Relaxed structures from a DFT study of interstitial H in amorphous In-Zn oxide (In:Zn = 1:1)

They can include metastable forms and reference structures, such as a clean host or a free molecule. Learned potentials proposed many of the starting structures, and made any amorphous part.

A periodic cell (HIn36O90Zn36, charge +1), relaxed in r2SCAN:
163
Lattice="12.7836 0 0 0 12.7836 0 0 0 12.7836" pbc="T T T"
O 8.093 5.136 0.233
O 5.348 7.019 0.176
Zn 8.796 0.401 0.251
O 2.16 3.742 0.363
In 10.267 5.519 0.399
Zn 5.963 2.484 0.461
In 7.529 7.248 0.5
O 10.726 0.928 0.567
Zn 0.908 2.219 0.554
O 9.659 7.648 0.604
In 4.058 12.575 0.616
Zn 1.579 10.304 0.744
O 12.084 6.335 0.95
Zn 5.599 9.82 0.857
O 2.455 6.648 1.025
O 10.816 10.388 1.142
Zn 10.663 2.731 1.324
In 11.631 8.368 1.255
O 5.36 4.125 1.503
In 0.937 5.2 1.535
In 11.977 12.292 1.546
O 7.539 2.267 1.597
O 12.475 3.4 1.645
In 8.774 10.345 1.552
O 7.203 9.033 1.652
O 3.558 1.382 1.904
O 4.191 8.914 1.895
O 2.712 11.441 1.876
O 0.708 0.897 2.043
In 3.516 3.412 2.017
O 5.561 11.673 1.971
O 8.535 12.434 1.998
Zn 5.017 7.023 2.132
In 7.632 4.349 2.208
O 9.877 4.298 2.207
O 0.653 9.241 2.152
O 6.971 6.477 2.555
In 6.673 0.593 2.688
In 2.331 7.963 2.717
O 1.913 3.945 3.149
In 2.353 0.293 3.276
In 4.265 10.543 3.297
O 0.87 6.49 3.383
In 0.178 2.471 3.52
O 11.096 8.381 3.544
O 11.615 11.706 3.503
Zn 7.128 8.213 3.566
Zn 12.363 9.937 3.744
O 8.784 10.231 3.746
O 3.956 6.79 3.765
In 9.599 12.319 3.813
O 10.881 1.763 3.88
O 5.558 2.113 3.855
O 8.13 3.977 4.205
H 4.913 1.532 4.289
In 10.2 3.769 4.336
O 2.908 9.243 4.418
O 5.753 9.411 4.402
O 3.965 12.332 4.386
In 11.846 6.694 4.459
O 7.483 12.681 4.509
O 1.277 1.23 4.815
O 12.404 4.141 4.828
Zn 7.111 10.739 4.793
In 1.513 5.187 4.939
Zn 4.429 5.401 4.935
Zn 9.71 8.911 4.855
Zn 6.647 3.138 5.129
Zn 8.042 5.804 5.155
O 10.139 5.804 5.191
O 8.05 7.813 5.328
Zn 4.434 8.188 5.285
O 6.157 5.048 5.437
O 3.14 4.245 5.649
O 0.002 9.906 5.685
Zn 1.94 10.216 5.701
Zn 11.032 1.154 5.802
O 9.862 12.361 5.854
O 0.339 6.627 6.117
Zn 4.131 12.597 6.271
O 10.408 2.924 6.398
Zn 11.308 11.075 6.407
In 7.895 0.07 6.667
O 7.237 2.183 6.692
O 7.433 10.734 6.712
O 2.36 11.775 6.7
O 10.201 9.437 6.765
In 1.337 0.849 6.919
Zn 12.121 3.79 6.852
O 4.814 7.2 6.933
Zn 0.415 8.386 6.948
O 12.124 0.077 7.076
O 8.246 5.014 7.122
Zn 9.998 5.974 7.184
O 5.79 12.715 7.202
In 8.074 8.864 7.295
O 3.491 1.498 7.353
O 0.886 2.888 7.54
In 6.184 5.588 7.469
O 2.264 8.965 7.464
In 2.91 3.629 7.636
Zn 5.571 1.859 7.701
In 8.817 3.042 7.78
O 5.048 3.885 7.998
O 2.342 5.644 8.037
O 9.172 0.941 8.238
O 11.474 5.123 8.175
O 9.177 7.345 8.322
Zn 2.319 10.75 8.347
Zn 6.045 11.112 8.352
In 3.325 7.442 8.453
Zn 11.175 0.664 8.639
Zn 10.621 8.699 8.629
O 12.434 8.047 8.765
In 0.504 6.031 8.909
O 6.77 9.286 8.935
O 4.106 11.364 9.075
O 1.454 0.591 9.152
In 3.528 0.736 9.51
O 6.518 5.939 9.496
O 11.475 2.295 9.632
O 5.404 1.646 9.695
Zn 0.732 2.481 9.654
O 8.906 3.985 9.656
Zn 8.483 6.038 9.69
O 2.899 2.968 9.829
O 1.117 10.647 9.835
O 7.278 11.934 9.809
Zn 8.966 0.115 9.995
In 4.927 3.778 10.065
Zn 6.155 7.752 10.073
In 11.046 4.295 10.175
O 4.276 8.233 10.191
O 9.81 9.6 10.183
O 1.802 7.125 10.292
O 0.411 4.471 10.371
O 10.89 12.498 10.474
In 0.676 8.811 10.619
In 7.654 10.103 10.812
Zn 6.446 0.522 10.912
In 3.877 10.311 10.874
O 10.108 6.066 10.962
In 0.996 12.398 10.99
O 3.871 5.249 11.248
Zn 2.163 4.248 11.257
O 7.717 7.999 11.319
Zn 9.935 7.959 11.34
O 8.3 1.34 11.435
Zn 11.283 1.496 11.493
O 3.109 12.337 11.5
O 0.489 1.556 11.614
In 8.321 3.439 11.602
O 6.238 3.653 11.653
In 10.86 10.746 11.709
O 5.695 10.377 11.849
In 3.292 7.248 11.95
O 11.83 8.794 11.877
O 2.413 9.288 12.069
O 10.4 3.517 12.162
O 8.774 11.158 12.312
O 5.649 0.769 12.606
Zn 5.347 5.152 12.587
O 0.122 11.42 12.622

A periodic cell (HIn36O90Zn36, charge +1), relaxed in HSE06:
163
Lattice="12.7836 0 0 0 12.7836 0 0 0 12.7836" pbc="T T T"
Zn 8.816 0.385 0.242
O 8.081 5.133 0.231
O 5.345 7.016 0.173
O 2.14 3.756 0.362
In 10.259 5.519 0.391
Zn 5.989 2.497 0.466
In 7.525 7.249 0.501
O 10.729 0.929 0.568
Zn 0.903 2.219 0.561
O 9.659 7.63 0.602
In 4.047 12.6 0.629
Zn 1.586 10.303 0.744
O 12.075 6.33 0.936
Zn 5.603 9.825 0.865
O 2.455 6.651 1.022
O 10.814 10.37 1.129
In 11.635 8.359 1.236
Zn 10.672 2.742 1.325
O 5.343 4.123 1.492
In 0.929 5.208 1.525
In 8.784 10.336 1.537
In 11.97 12.296 1.537
O 7.538 2.272 1.625
O 7.217 9.037 1.637
O 12.482 3.407 1.652
O 3.519 1.405 1.896
O 4.187 8.921 1.901
O 2.708 11.462 1.872
In 3.502 3.43 1.99
O 5.545 11.691 1.974
O 8.541 12.416 1.999
O 0.69 0.893 2.054
Zn 5.012 7.017 2.134
O 0.654 9.224 2.138
O 9.875 4.314 2.202
In 7.649 4.357 2.206
O 6.971 6.486 2.544
In 6.694 0.582 2.684
In 2.334 7.958 2.713
O 1.92 3.945 3.14
In 2.346 0.312 3.271
In 4.249 10.554 3.284
O 0.866 6.483 3.358
In 0.182 2.481 3.52
O 11.102 8.369 3.545
O 11.586 11.695 3.474
Zn 7.142 8.228 3.56
Zn 12.361 9.929 3.729
O 8.771 10.199 3.736
O 3.944 6.793 3.771
In 9.577 12.253 3.816
O 10.904 1.815 3.873
O 5.586 2.073 3.852
O 8.137 3.998 4.2
H 4.929 1.507 4.275
In 10.206 3.787 4.333
In 11.859 6.693 4.447
O 2.892 9.265 4.4
O 5.744 9.423 4.385
O 3.929 12.322 4.384
O 7.488 12.662 4.502
O 1.274 1.234 4.811
O 12.416 4.147 4.83
Zn 7.104 10.728 4.81
In 1.512 5.184 4.903
Zn 9.715 8.893 4.859
Zn 6.653 3.139 5.113
Zn 4.423 5.494 5.06
Zn 8.043 5.805 5.18
O 10.158 5.809 5.181
O 8.05 7.821 5.341
Zn 4.42 8.218 5.26
O 6.16 5.035 5.469
O 3.118 4.297 5.688
O 0.005 9.912 5.674
Zn 1.936 10.231 5.702
Zn 11.027 1.166 5.771
O 9.861 12.378 5.835
O 0.359 6.638 6.075
Zn 4.117 12.606 6.268
O 10.412 2.936 6.397
Zn 11.319 11.091 6.403
In 7.89 0.076 6.651
O 7.231 2.186 6.696
O 7.456 10.743 6.719
O 2.349 11.784 6.717
O 10.21 9.456 6.768
In 1.331 0.853 6.916
Zn 12.133 3.797 6.853
O 4.766 7.133 6.88
Zn 0.434 8.374 6.939
O 12.118 0.099 7.067
O 8.262 5.014 7.138
Zn 10.024 5.969 7.177
O 5.791 12.711 7.191
In 8.106 8.882 7.303
O 3.484 1.504 7.357
O 0.891 2.875 7.546
In 6.19 5.557 7.49
O 2.277 8.961 7.465
In 2.895 3.638 7.649
Zn 5.564 1.854 7.708
In 8.822 3.037 7.763
O 5.031 3.886 8.042
O 2.329 5.644 8.099
O 9.16 0.939 8.226
O 11.496 5.126 8.188
O 9.209 7.357 8.299
In 3.327 7.431 8.433
Zn 2.313 10.742 8.356
Zn 6.059 11.124 8.363
Zn 11.162 0.667 8.637
Zn 10.645 8.704 8.632
O 12.459 8.044 8.767
O 6.795 9.294 8.928
In 0.501 6.036 8.963
O 4.1 11.351 9.088
O 1.457 0.57 9.159
In 3.514 0.709 9.488
O 6.556 5.985 9.465
O 11.48 2.288 9.646
O 8.919 3.964 9.643
Zn 8.51 6.029 9.646
O 5.369 1.618 9.702
Zn 0.733 2.465 9.662
O 2.875 2.957 9.832
O 7.27 11.933 9.835
O 1.111 10.642 9.851
Zn 8.948 0.131 9.992
In 4.883 3.722 10.093
Zn 6.162 7.772 10.073
In 11.044 4.282 10.176
O 4.263 8.218 10.165
O 9.817 9.592 10.191
O 0.392 4.466 10.388
O 1.779 7.116 10.35
O 10.865 12.486 10.473
In 0.686 8.813 10.634
In 7.66 10.106 10.816
Zn 6.434 0.526 10.934
In 3.891 10.302 10.881
O 10.104 6.055 10.951
In 1.025 12.385 11.008
O 3.877 5.235 11.248
Zn 2.153 4.261 11.258
Zn 9.919 7.949 11.345
O 7.713 8.024 11.34
O 8.289 1.351 11.444
Zn 11.296 1.466 11.49
O 3.122 12.325 11.511
O 0.497 1.529 11.624
In 8.325 3.446 11.585
O 6.247 3.647 11.63
In 10.861 10.739 11.702
O 5.699 10.349 11.843
In 3.294 7.241 11.949
O 11.837 8.802 11.873
O 2.434 9.29 12.065
O 10.385 3.53 12.163
O 8.785 11.154 12.31
O 5.636 0.782 12.628
Zn 5.362 5.15 12.575
O 0.116 11.424 12.624

A periodic cell (HIn36O90Zn36, charge +1), relaxed in r2SCAN:
163
Lattice="12.7836 0 0 0 12.7836 0 0 0 12.7836" pbc="T T T"
O 8.199 5.28 0.204
O 5.345 7.058 0.225
O 2.2 3.718 0.31
In 10.353 5.574 0.372
Zn 8.617 0.744 0.483
Zn 0.992 2.237 0.515
In 7.574 7.262 0.481
In 4.279 12.403 0.47
O 10.674 0.981 0.607
Zn 5.971 2.493 0.569
O 9.699 7.757 0.569
Zn 5.38 9.186 0.556
Zn 1.57 10.336 0.76
O 12.185 6.362 0.885
O 2.493 6.622 1.016
O 7.907 2.6 1.056
O 10.854 10.407 1.145
In 11.691 8.382 1.244
Zn 10.692 2.81 1.344
In 8.782 10.273 1.39
In 1.051 5.116 1.467
O 7.109 9.068 1.545
O 5.427 4.123 1.627
In 11.927 12.358 1.553
O 12.534 3.385 1.653
O 2.883 11.411 1.821
H 6.665 11.767 1.94
O 8.376 12.299 1.907
O 0.793 0.863 1.986
O 4.154 8.742 1.975
O 3.951 1.277 2.128
In 7.743 4.434 2.164
O 9.979 4.439 2.236
O 0.678 9.274 2.182
O 5.705 11.768 2.175
Zn 5.041 6.861 2.275
O 7.014 6.525 2.574
In 2.297 7.893 2.722
In 3.903 3.307 2.811
In 2.401 0.233 3.192
O 1.994 3.882 3.154
In 4.289 10.396 3.225
O 0.861 6.416 3.325
In 5.65 0.642 3.542
In 0.241 2.466 3.503
Zn 7.181 8.308 3.503
O 11.109 8.378 3.514
O 11.493 11.743 3.497
Zn 12.307 9.989 3.707
O 8.666 10.146 3.682
In 9.389 12.258 3.703
O 10.938 1.84 3.809
O 3.878 6.704 3.852
O 5.328 2.549 4.161
O 8.154 4.011 4.168
In 10.232 3.8 4.337
In 11.863 6.675 4.41
O 2.88 9.244 4.4
O 5.735 9.378 4.416
O 4.055 12.232 4.384
O 7.314 12.679 4.546
O 1.369 1.181 4.752
O 12.445 4.136 4.836
Zn 9.718 8.911 4.805
Zn 7.07 10.712 4.848
In 1.551 5.181 4.909
Zn 8.083 5.865 5.109
Zn 6.7 3.311 5.25
O 10.156 5.83 5.188
Zn 4.419 5.593 5.327
O 8.065 7.851 5.311
Zn 4.377 8.222 5.306
O 6.23 5.222 5.491
O 12.763 9.936 5.644
Zn 1.899 10.249 5.635
Zn 10.994 1.143 5.672
O 3.165 4.229 5.652
O 9.78 12.388 5.722
O 0.372 6.653 6.058
Zn 11.26 11.116 6.314
Zn 4.104 12.627 6.32
O 10.406 2.897 6.384
O 2.342 11.8 6.631
In 7.889 0.094 6.679
O 7.274 2.214 6.733
O 10.191 9.469 6.705
O 7.435 10.753 6.739
Zn 12.112 3.772 6.833
In 1.314 0.869 6.887
O 4.748 7.134 6.908
Zn 0.452 8.399 6.882
O 12.086 0.09 6.981
O 8.307 4.961 7.146
Zn 10.002 5.967 7.178
O 5.79 12.747 7.19
In 8.08 8.863 7.252
O 3.479 1.499 7.372
O 2.297 8.983 7.412
O 0.887 2.887 7.519
In 6.294 5.59 7.54
In 2.92 3.629 7.648
Zn 5.583 1.892 7.711
In 8.879 3.012 7.858
O 5.071 3.921 8.019
O 2.337 5.652 7.985
O 9.191 0.881 8.242
O 11.47 5.117 8.154
O 9.169 7.352 8.297
Zn 2.379 10.769 8.261
Zn 6.026 11.146 8.372
In 3.301 7.447 8.466
Zn 10.658 8.673 8.514
Zn 11.197 0.662 8.594
O 12.475 8.071 8.71
In 0.498 6.018 8.856
O 6.763 9.278 8.896
O 1.4 0.6 9.113
O 4.115 11.409 9.059
In 3.501 0.788 9.539
O 6.55 5.991 9.534
O 11.411 2.301 9.592
Zn 0.674 2.489 9.63
O 5.418 1.661 9.701
O 8.878 3.986 9.741
Zn 8.514 6.04 9.732
O 2.919 2.984 9.808
O 7.283 11.916 9.814
O 1.4 10.632 9.92
Zn 9.025 0.092 10.031
In 4.957 3.793 10.1
Zn 6.109 7.788 10.081
O 9.931 9.576 10.091
In 11.033 4.299 10.18
O 1.799 7.13 10.225
O 4.241 8.302 10.209
O 0.407 4.465 10.312
O 11.001 12.483 10.445
In 0.674 8.812 10.577
In 7.87 10.062 10.605
In 3.621 10.377 10.836
Zn 6.526 0.591 10.899
O 10.164 6.127 10.924
In 0.94 12.464 10.975
O 3.853 5.287 11.234
Zn 2.148 4.205 11.253
Zn 10.051 7.996 11.32
O 7.639 8.09 11.321
O 8.394 1.319 11.4
Zn 11.208 1.534 11.51
O 3.049 12.509 11.47
O 0.413 1.607 11.59
O 6.189 3.718 11.731
In 10.907 10.779 11.721
In 8.301 3.427 11.754
In 3.218 7.23 11.922
O 11.873 8.838 11.864
O 2.316 9.22 12.12
O 10.456 3.571 12.167
O 5.14 10.649 12.214
O 8.825 11.028 12.186
O 5.8 0.791 12.642
O 0.146 11.468 12.64
Zn 5.138 5.11 12.72

A periodic cell (HIn36O90Zn36, charge +1), relaxed in HSE06:
163
Lattice="12.7836 0 0 0 12.7836 0 0 0 12.7836" pbc="T T T"
O 8.196 5.289 0.2
O 5.343 7.065 0.224
O 2.186 3.725 0.319
In 10.35 5.574 0.363
Zn 8.63 0.773 0.506
Zn 0.988 2.236 0.527
Zn 5.993 2.51 0.549
In 7.584 7.269 0.473
In 4.265 12.4 0.478
O 10.681 0.988 0.615
O 9.711 7.736 0.55
Zn 5.392 9.185 0.564
Zn 1.568 10.328 0.76
O 12.175 6.357 0.886
O 2.479 6.632 1.005
O 7.914 2.624 1.052
O 10.848 10.389 1.138
In 11.691 8.374 1.235
Zn 10.715 2.827 1.345
In 8.782 10.285 1.364
In 1.05 5.122 1.464
O 7.133 9.071 1.531
O 5.421 4.129 1.605
In 11.916 12.36 1.552
O 12.55 3.393 1.672
O 2.874 11.416 1.831
O 8.379 12.29 1.907
O 0.777 0.855 2
O 4.152 8.748 1.981
H 6.649 11.767 1.958
O 3.924 1.263 2.134
In 7.763 4.451 2.157
O 9.982 4.453 2.23
O 0.676 9.255 2.174
O 5.694 11.774 2.188
Zn 5.049 6.866 2.273
O 7.021 6.535 2.56
In 2.304 7.886 2.717
In 3.906 3.292 2.758
In 2.389 0.235 3.193
O 2.02 3.874 3.158
In 4.275 10.396 3.226
O 0.87 6.405 3.311
In 0.255 2.473 3.512
Zn 7.199 8.324 3.496
O 11.113 8.365 3.515
O 11.46 11.729 3.474
In 5.624 0.63 3.557
Zn 12.303 9.981 3.697
O 8.651 10.125 3.681
In 9.36 12.205 3.708
O 10.964 1.887 3.81
O 3.886 6.706 3.852
O 5.337 2.55 4.112
O 8.165 4.032 4.158
In 10.241 3.817 4.33
In 11.881 6.676 4.398
O 2.874 9.248 4.392
O 5.728 9.381 4.404
O 4.038 12.229 4.387
O 7.292 12.67 4.544
O 1.362 1.17 4.751
O 12.465 4.137 4.842
Zn 9.72 8.898 4.805
In 1.553 5.176 4.889
Zn 7.053 10.705 4.866
Zn 8.083 5.862 5.137
Zn 6.704 3.305 5.219
O 10.181 5.832 5.178
Zn 4.419 5.592 5.332
O 8.068 7.851 5.323
Zn 4.376 8.218 5.291
O 6.227 5.205 5.516
O 12.768 9.939 5.634
Zn 1.901 10.245 5.647
Zn 10.979 1.16 5.655
O 3.143 4.262 5.691
O 9.767 12.411 5.702
O 0.391 6.665 6.018
Zn 11.268 11.133 6.303
Zn 4.091 12.629 6.33
O 10.403 2.914 6.384
O 2.332 11.802 6.646
In 7.88 0.1 6.666
O 7.258 2.217 6.729
O 10.2 9.489 6.701
O 7.459 10.761 6.743
Zn 12.121 3.774 6.836
In 1.305 0.865 6.889
O 4.73 7.123 6.905
Zn 0.461 8.387 6.88
O 12.075 0.109 6.976
O 8.31 4.971 7.161
Zn 10.025 5.959 7.169
In 8.104 8.873 7.249
O 5.789 12.739 7.187
O 3.472 1.501 7.382
O 2.297 8.981 7.424
O 0.891 2.871 7.524
In 6.277 5.569 7.549
Zn 5.574 1.883 7.723
In 2.905 3.633 7.663
In 8.868 3.014 7.837
O 2.324 5.65 8.037
O 5.053 3.92 8.058
O 9.172 0.89 8.234
O 11.492 5.119 8.164
O 9.203 7.364 8.268
Zn 2.376 10.766 8.275
Zn 6.039 11.155 8.388
In 3.295 7.442 8.459
Zn 10.679 8.681 8.504
Zn 11.179 0.665 8.595
O 12.493 8.063 8.716
In 0.497 6.018 8.905
O 6.799 9.288 8.886
O 1.4 0.581 9.121
O 4.111 11.397 9.075
In 3.486 0.769 9.533
O 6.586 6.037 9.498
O 11.42 2.294 9.606
Zn 0.675 2.477 9.639
O 5.389 1.637 9.71
O 8.894 3.965 9.726
Zn 8.538 6.025 9.677
O 2.899 2.97 9.817
O 7.281 11.907 9.841
O 1.391 10.63 9.935
Zn 9.006 0.113 10.035
In 4.917 3.745 10.12
Zn 6.114 7.811 10.068
O 9.952 9.56 10.097
In 11.032 4.284 10.178
O 4.23 8.295 10.193
O 0.394 4.462 10.332
O 1.79 7.13 10.256
O 10.975 12.474 10.445
In 0.686 8.814 10.583
In 7.907 10.058 10.591
In 3.624 10.371 10.844
Zn 6.512 0.583 10.922
O 10.165 6.114 10.907
In 0.959 12.457 10.991
O 3.856 5.279 11.233
Zn 2.143 4.209 11.264
Zn 10.084 7.98 11.318
O 7.598 8.137 11.348
O 8.373 1.329 11.413
Zn 11.221 1.509 11.51
O 3.048 12.503 11.472
O 0.42 1.585 11.602
In 8.311 3.434 11.744
O 6.205 3.724 11.699
In 10.915 10.775 11.718
In 3.218 7.224 11.92
O 11.891 8.848 11.864
O 2.327 9.219 12.115
O 10.449 3.584 12.168
O 5.102 10.656 12.242
O 8.847 11.019 12.173
O 0.135 11.474 12.644
O 5.758 0.806 12.65
Zn 5.175 5.125 12.693

A periodic cell (HIn36O90Zn36, charge -1), relaxed in r2SCAN:
163
Lattice="12.7836 0 0 0 12.7836 0 0 0 12.7836" pbc="T T T"
O 2.134 3.752 0.216
O 8.151 5.279 0.206
O 5.323 6.895 0.234
In 10.308 5.591 0.341
Zn 8.655 0.753 0.457
Zn 0.989 2.239 0.499
In 7.484 7.265 0.521
O 10.707 1.007 0.552
Zn 5.981 2.448 0.593
O 9.662 7.709 0.564
In 4.144 12.508 0.571
Zn 1.512 10.309 0.711
O 12.158 6.359 0.81
Zn 5.533 9.723 0.834
O 7.913 2.601 1.037
O 2.428 6.679 0.956
O 10.794 10.4 1.126
In 11.634 8.369 1.206
Zn 10.701 2.833 1.301
In 1.032 5.14 1.399
In 8.704 10.403 1.496
In 11.902 12.351 1.531
O 12.528 3.41 1.634
O 5.406 4.021 1.663
O 7.158 9.033 1.669
O 2.784 11.377 1.727
O 4.196 8.758 1.925
O 0.748 0.887 1.969
O 5.522 11.52 2.02
O 8.472 12.442 1.968
O 0.626 9.229 2.116
O 3.843 1.233 2.155
In 7.719 4.424 2.164
O 9.962 4.438 2.215
Zn 4.951 6.842 2.206
O 6.937 6.492 2.618
In 2.279 7.907 2.694
In 3.945 3.229 2.979
O 2.022 3.862 3.089
In 2.281 0.123 3.238
O 0.81 6.422 3.246
In 5.721 0.42 3.323
In 4.207 10.361 3.278
In 0.268 2.508 3.483
O 11.437 11.754 3.474
Zn 7.013 8.232 3.619
O 11.11 8.393 3.553
O 3.69 6.498 3.666
Zn 12.296 10.017 3.676
O 10.977 1.878 3.832
O 8.665 10.2 3.75
H 1.18 11.421 3.797
In 9.384 12.294 3.773
O 5.456 2.333 4.085
O 8.177 4.017 4.171
In 10.266 3.838 4.312
O 2.771 9.228 4.435
O 4.08 12.225 4.368
In 11.917 6.708 4.46
O 5.608 9.352 4.588
O 7.295 12.62 4.563
O 1.413 1.315 4.783
O 12.492 4.213 4.815
In 1.675 5.229 4.767
Zn 9.689 8.904 4.815
Zn 7.026 10.661 4.871
Zn 8.075 5.854 5.117
Zn 6.692 3.262 5.186
O 10.176 5.862 5.181
Zn 1.665 10.682 5.185
Zn 4.468 5.853 5.274
O 8.041 7.847 5.349
O 6.211 5.179 5.465
O 3.292 4.308 5.587
Zn 11.03 1.169 5.68
O 12.719 9.924 5.696
Zn 4.073 8.572 5.784
O 9.791 12.43 5.781
O 0.525 6.693 6.023
Zn 4.128 12.657 6.254
O 10.446 2.931 6.378
Zn 11.236 11.103 6.35
O 2.351 11.781 6.598
In 7.873 0.094 6.682
O 7.288 2.226 6.718
O 10.156 9.48 6.743
Zn 12.172 3.812 6.784
Zn 0.67 8.467 6.815
O 7.421 10.752 6.77
In 1.326 0.863 6.879
O 4.776 7.1 6.943
O 12.098 0.093 6.987
O 8.323 4.975 7.132
Zn 10.015 5.997 7.161
O 5.786 12.762 7.196
O 3.489 1.494 7.331
O 2.598 8.87 7.337
In 8.101 8.882 7.33
O 0.905 2.885 7.509
In 6.297 5.54 7.516
In 2.941 3.618 7.554
Zn 5.601 1.893 7.702
In 8.901 3.018 7.826
O 5.076 3.89 8.021
O 2.351 5.593 8.019
O 11.485 5.134 8.117
O 9.186 0.901 8.245
Zn 2.444 10.667 8.156
O 9.217 7.355 8.314
Zn 6.043 11.139 8.353
Zn 11.182 0.663 8.589
In 3.358 7.316 8.576
O 12.552 8.13 8.635
Zn 10.697 8.715 8.569
In 0.494 6.057 8.814
O 6.742 9.27 8.932
O 4.13 11.377 9.019
O 1.423 0.573 9.097
In 3.51 0.745 9.487
O 6.579 5.96 9.506
O 11.45 2.295 9.595
Zn 0.72 2.483 9.619
O 5.4 1.637 9.691
O 8.892 3.963 9.719
Zn 8.536 6.011 9.693
O 2.897 2.956 9.766
O 1.432 10.588 9.819
O 7.261 11.945 9.796
Zn 8.998 0.07 10.022
In 4.918 3.748 10.098
Zn 6.168 7.742 10.095
O 9.82 9.601 10.101
In 11.041 4.3 10.163
O 1.813 7.119 10.235
O 4.296 8.235 10.23
O 0.392 4.49 10.263
O 10.955 12.469 10.425
In 0.698 8.813 10.588
In 7.575 10.123 10.809
In 3.753 10.344 10.819
Zn 6.495 0.582 10.917
O 10.157 6.131 10.892
In 0.981 12.389 10.938
Zn 2.127 4.267 11.177
O 3.852 5.274 11.188
Zn 9.882 8.009 11.303
O 8.352 1.315 11.389
O 7.674 8.055 11.352
Zn 11.264 1.494 11.475
O 3.107 12.406 11.458
O 0.471 1.548 11.562
In 8.287 3.428 11.743
O 6.168 3.655 11.721
In 10.815 10.748 11.698
O 11.844 8.832 11.815
O 5.561 10.415 11.868
In 3.326 7.258 11.962
O 10.439 3.589 12.145
O 2.386 9.26 12.074
O 8.747 11.074 12.252
O 5.704 0.774 12.633
O 0.095 11.447 12.584
Zn 5.088 4.995 12.741

A periodic cell (HIn36O90Zn36, charge -1), relaxed in HSE06:
163
Lattice="12.7836 0 0 0 12.7836 0 0 0 12.7836" pbc="T T T"
O 2.123 3.756 0.235
O 8.147 5.289 0.205
O 5.326 6.911 0.226
In 10.304 5.6 0.331
Zn 8.677 0.784 0.481
Zn 0.982 2.238 0.513
In 7.488 7.274 0.512
O 10.723 1.02 0.556
Zn 6.012 2.466 0.568
O 9.673 7.703 0.553
In 4.118 12.526 0.591
Zn 1.517 10.301 0.708
O 12.15 6.354 0.81
Zn 5.546 9.742 0.848
O 2.422 6.688 0.944
O 7.926 2.625 1.035
O 10.808 10.382 1.113
In 11.649 8.363 1.18
Zn 10.724 2.856 1.297
In 1.03 5.149 1.397
In 8.733 10.39 1.473
In 11.892 12.352 1.528
O 5.407 4.028 1.633
O 7.182 9.043 1.648
O 12.545 3.421 1.655
O 2.773 11.383 1.731
O 4.192 8.772 1.924
O 0.728 0.883 1.985
O 5.495 11.541 2.031
O 8.522 12.414 1.955
O 0.632 9.207 2.106
O 3.799 1.219 2.166
In 7.743 4.444 2.156
O 9.967 4.457 2.212
Zn 4.962 6.861 2.203
O 6.948 6.508 2.603
In 2.287 7.895 2.691
In 3.944 3.214 2.895
O 2.044 3.854 3.104
In 2.251 0.114 3.249
O 0.821 6.406 3.232
In 4.192 10.362 3.275
In 5.678 0.412 3.356
In 0.276 2.515 3.494
O 11.413 11.738 3.452
Zn 7.044 8.252 3.611
O 11.113 8.38 3.556
O 3.706 6.518 3.671
Zn 12.293 10.005 3.664
O 8.649 10.172 3.748
O 10.995 1.919 3.833
H 1.178 11.414 3.797
In 9.362 12.241 3.776
O 5.451 2.346 4.031
O 8.183 4.033 4.159
In 10.27 3.851 4.308
In 11.927 6.704 4.437
O 2.773 9.229 4.426
O 4.054 12.217 4.378
O 5.605 9.357 4.569
O 7.277 12.612 4.551
O 1.387 1.3 4.792
O 12.505 4.21 4.822
In 1.667 5.223 4.76
Zn 9.696 8.892 4.821
Zn 7.015 10.656 4.887
Zn 8.076 5.851 5.142
Zn 6.691 3.257 5.154
O 10.198 5.858 5.175
Zn 1.674 10.672 5.207
Zn 4.461 5.824 5.274
O 8.046 7.848 5.363
O 6.209 5.166 5.481
O 3.25 4.34 5.642
Zn 11.015 1.184 5.665
O 12.72 9.926 5.689
Zn 4.078 8.556 5.765
O 9.776 12.451 5.761
O 0.531 6.704 5.976
Zn 11.245 11.12 6.348
Zn 4.107 12.659 6.269
O 10.439 2.944 6.381
O 2.334 11.79 6.62
In 7.862 0.102 6.665
O 7.27 2.229 6.708
O 10.163 9.502 6.746
Zn 12.175 3.816 6.79
Zn 0.667 8.451 6.808
O 7.438 10.761 6.775
In 1.312 0.865 6.888
O 4.753 7.087 6.943
O 12.082 0.111 6.989
O 8.319 4.982 7.145
Zn 10.035 5.984 7.155
O 5.783 12.758 7.189
O 3.48 1.502 7.345
O 2.59 8.871 7.343
In 8.125 8.896 7.334
O 0.903 2.873 7.521
In 6.276 5.524 7.519
In 2.921 3.627 7.581
Zn 5.588 1.89 7.71
In 8.885 3.02 7.806
O 5.058 3.892 8.052
O 11.504 5.135 8.132
O 2.328 5.596 8.07
O 9.162 0.91 8.236
Zn 2.435 10.662 8.173
O 9.243 7.363 8.287
Zn 6.057 11.15 8.366
Zn 11.158 0.67 8.593
In 3.343 7.319 8.567
O 12.568 8.112 8.641
Zn 10.716 8.714 8.562
In 0.488 6.056 8.874
O 6.773 9.281 8.929
O 4.125 11.366 9.033
O 1.429 0.56 9.11
In 3.501 0.728 9.478
O 6.605 5.993 9.469
O 11.459 2.288 9.616
Zn 0.721 2.471 9.634
Zn 8.553 5.999 9.646
O 5.372 1.619 9.698
O 8.906 3.944 9.705
O 2.882 2.948 9.78
O 1.394 10.594 9.819
O 7.252 11.942 9.823
Zn 8.976 0.089 10.026
In 4.888 3.714 10.113
Zn 6.176 7.755 10.081
O 9.844 9.586 10.101
In 11.038 4.286 10.167
O 4.292 8.223 10.213
O 0.378 4.489 10.295
O 1.812 7.127 10.262
O 10.923 12.461 10.425
In 0.711 8.82 10.589
In 7.585 10.119 10.812
In 3.785 10.336 10.83
Zn 6.478 0.581 10.94
O 10.156 6.12 10.878
In 1.01 12.378 10.956
Zn 2.127 4.267 11.195
O 3.86 5.266 11.19
Zn 9.874 7.998 11.296
O 8.332 1.323 11.405
O 7.674 8.065 11.356
Zn 11.284 1.455 11.473
O 3.118 12.386 11.466
O 0.486 1.524 11.575
In 8.3 3.434 11.733
O 6.189 3.662 11.686
In 10.823 10.736 11.684
O 11.867 8.839 11.811
O 5.58 10.391 11.862
In 3.328 7.256 11.957
O 2.407 9.269 12.059
O 10.429 3.611 12.15
O 8.77 11.041 12.24
O 5.661 0.792 12.642
O 0.091 11.454 12.587
Zn 5.136 5.017 12.712
